Crystal record: Sr2SbF (P4/mmm)

Sr2SbF was derived from Ba2SbF (P4/mmm; itself a randomly generated crystal) by replacing Ba by Sr.

How was it computed?
Quantum ESPRESSO relaxed the cell in PBEsol, with GBRV 1.5 ultrasoft PBEsol pseudopotentials, cutoffs of 45 Ry for the orbitals and 360 Ry for the density, and Gaussian smearing of 0.1 eV. That geometry also served for r2SCAN (VASP). A copy was also relaxed with the machine-learned potential SevenNet-0 and PBE (GPAW).

Computing times, on virtual CPUs of a shared server
Method | k-points | One run
PBEsol (Quantum ESPRESSO) | 7×7×8 | 2.9 min on 1 CPU
PBE (GPAW) | 7×7×8 | not given
r2SCAN (VASP) | 7×7×8 | not given
SevenNet-0 | n/a | under 1 s on 1 CPU
One run is the wall time to compute the 4-atom cell from scratch, at fixed geometry with those k-points, plus any analysis of its bands, orbitals and charges, which differs between methods.

What does the calculation predict?
Band gap (eV): PBEsol gives 0.00, r2SCAN gives 0.28, PBE gives 0.21
Formation energy (eV/atom): PBEsol gives −2.084, SevenNet-0 gives −2.045
Volume per atom (Å³): PBEsol gives 28.54, SevenNet-0 gives 30.04, PBE gives 30.07
Bulk modulus (GPa): PBEsol gives 41, SevenNet-0 gives 35
Shear modulus (GPa): PBEsol gives 29, SevenNet-0 gives 16
Debye temperature from elasticity (K): PBEsol gives 269, SevenNet-0 gives 207

It has no band gap in PBEsol. Local-orbital RPBE in the program SIESTA disagrees on the band gap, giving 0.59 eV.

What is known of its stability?
At 0 K, SevenNet-0 finds no imaginary vibration in a supercell of 64 atoms.

Where are the atoms?
Tetragonal, P4/mmm (No. 123), with a = 5.118 Å, c = 4.358 Å
F 1a (0, 0, 0)
Sb 1d (1/2, 1/2, 1/2)
Sr 2f (0, 1/2, 0)

Sr has 2 F at 2.56 and 4 Sb at 3.36 Å.